Relaxed structures: Fm-3m LiBr(110) on Cmce BaSiN2(010)

2 cells of LiBr(110) on 1 of BaSiN2(010), with [001] along [100]; the film is strained by +2.9% and −1.6% in the plane and −0.3% along its normal. The learned potential PET-MAD placed the film on the substrate, for up to three pairs of terminations. DFT then relaxed up to 6 Å on each side of the interface, with the rest of the substrate held and the rest of the film rigid, and the same atoms of each slab alone.

The interface (16 Ba, 20 Br, 20 Li, 32 N and 16 Si atoms), relaxed in r2SCAN+rVV10:
104
Lattice="5.5994 0 0 0 7.5741 0 0 0 56" pbc="T T F"
Ba 2.805 0.371 7.525
Ba 0.004 3.434 7.518
N 0 0.67 8.233
N 2.801 3.132 8.235
N 1.401 5.685 8.321
N 4.201 5.688 8.317
Si 2.802 4.818 8.799
Si 0.002 6.558 8.799
Si 0.003 1.087 9.959
Si 2.803 2.716 9.961
N 1.403 1.901 10.523
N 4.201 1.9 10.524
N 2.803 4.391 10.532
N 0.002 6.987 10.53
Ba 0.001 4.317 11.255
Ba 2.803 7.06 11.252
Ba 0 0.492 13.201
Ba 2.8 3.295 13.201
N 2.8 0.611 13.917
N 0 3.176 13.917
N 1.4 5.681 13.967
N 4.2 5.681 13.967
Si 0 4.85 14.511
Si 2.8 6.511 14.511
Si 2.8 1.063 15.632
Si 0 2.724 15.632
N 1.4 1.893 16.177
N 4.2 1.893 16.177
N 0 4.398 16.227
N 2.8 6.963 16.227
Ba 2.8 4.279 16.942
Ba 0 7.082 16.942
Ba 2.8 0.492 18.887
Ba 0 3.295 18.887
N 0 0.611 19.602
N 2.8 3.176 19.602
N 1.4 5.681 19.652
N 4.2 5.681 19.652
Si 2.8 4.85 20.197
Si 0 6.511 20.197
Si 0 1.063 21.318
Si 2.8 2.724 21.318
N 1.4 1.893 21.862
N 4.2 1.893 21.862
N 2.8 4.398 21.912
N 0 6.963 21.912
Ba 0 4.279 22.628
Ba 2.8 7.082 22.628
Ba 0.009 0.529 24.578
Ba 2.78 3.336 24.575
N 2.836 0.605 25.243
N 5.542 3.204 25.312
N 4.197 5.707 25.311
N 1.395 5.706 25.371
Si 5.577 4.877 25.897
Si 2.813 6.516 25.892
Si 2.813 1.09 26.914
Si 5.57 2.781 27.054
N 1.413 1.921 27.42
N 4.18 1.896 27.594
N 5.572 4.457 27.608
N 2.817 7.019 27.611
Ba 0.117 7.173 28.338
Ba 2.719 4.194 28.39
Li 2.971 0.989 29.243
Br 1.397 1.76 30.942
Br 1.437 5.592 31.092
Li 4.69 5.478 31.838
Li 1.514 7.573 32.932
Li 1.493 3.504 32.964
Br 4.186 3.543 33.049
Br 4.207 7.475 32.999
Br 1.409 1.725 34.924
Br 1.389 5.516 34.886
Li 4.142 5.512 34.931
Li 4.246 1.719 34.969
Li 1.398 3.619 36.838
Br 4.197 3.619 36.838
Li 1.398 7.406 36.838
Br 4.197 7.406 36.838
Br 1.398 1.725 38.756
Li 4.197 1.725 38.756
Br 1.398 5.513 38.756
Li 4.197 5.513 38.756
Li 1.398 3.619 40.674
Br 4.197 3.619 40.674
Li 1.398 7.406 40.674
Br 4.197 7.406 40.674
Br 1.398 1.725 42.592
Li 4.197 1.725 42.592
Br 1.398 5.513 42.592
Li 4.197 5.513 42.592
Li 1.384 3.623 44.416
Li 1.384 7.41 44.416
Br 4.192 3.616 44.496
Br 4.192 7.403 44.496
Br 1.391 1.728 46.37
Br 1.391 5.515 46.37
Li 4.198 1.733 46.578
Li 4.198 5.52 46.578
Li 1.41 3.622 48.005
Li 1.41 7.409 48.005
Br 4.206 3.622 48.35
Br 4.206 7.409 48.35

The strained slab of Fm-3m LiBr(110) alone (20 Br and 20 Li atoms), relaxed in r2SCAN+rVV10:
40
Lattice="5.5994 0 0 0 7.5741 0 0 0 30.72" pbc="T T F"
Br 1.304 1.744 6.726
Br 1.318 5.532 6.728
Li 3.796 1.744 7.107
Li 4.415 5.527 7.096
Li 1.309 3.637 8.509
Li 1.304 7.426 8.512
Br 4.111 3.639 8.711
Br 4.113 7.427 8.703
Br 1.313 1.738 10.582
Br 1.312 5.526 10.579
Li 4.209 1.744 10.652
Li 3.982 5.537 10.659
Li 1.312 3.637 12.481
Br 4.112 3.637 12.481
Li 1.312 7.424 12.481
Br 4.112 7.424 12.481
Br 1.312 1.743 14.4
Li 4.112 1.743 14.4
Br 1.312 5.531 14.4
Li 4.112 5.531 14.4
Li 1.312 3.637 16.318
Br 4.112 3.637 16.318
Li 1.312 7.424 16.318
Br 4.112 7.424 16.318
Br 1.312 1.743 18.236
Li 4.112 1.743 18.236
Br 1.312 5.531 18.236
Li 4.112 5.531 18.236
Li 1.298 3.642 20.06
Br 4.107 3.634 20.14
Li 1.298 7.428 20.06
Br 4.107 7.421 20.14
Br 1.305 1.746 22.013
Br 1.305 5.533 22.013
Li 4.112 1.751 22.222
Li 4.112 5.538 22.222
Li 1.325 3.64 23.648
Li 1.325 7.427 23.648
Br 4.12 3.64 23.994
Br 4.12 7.427 23.994
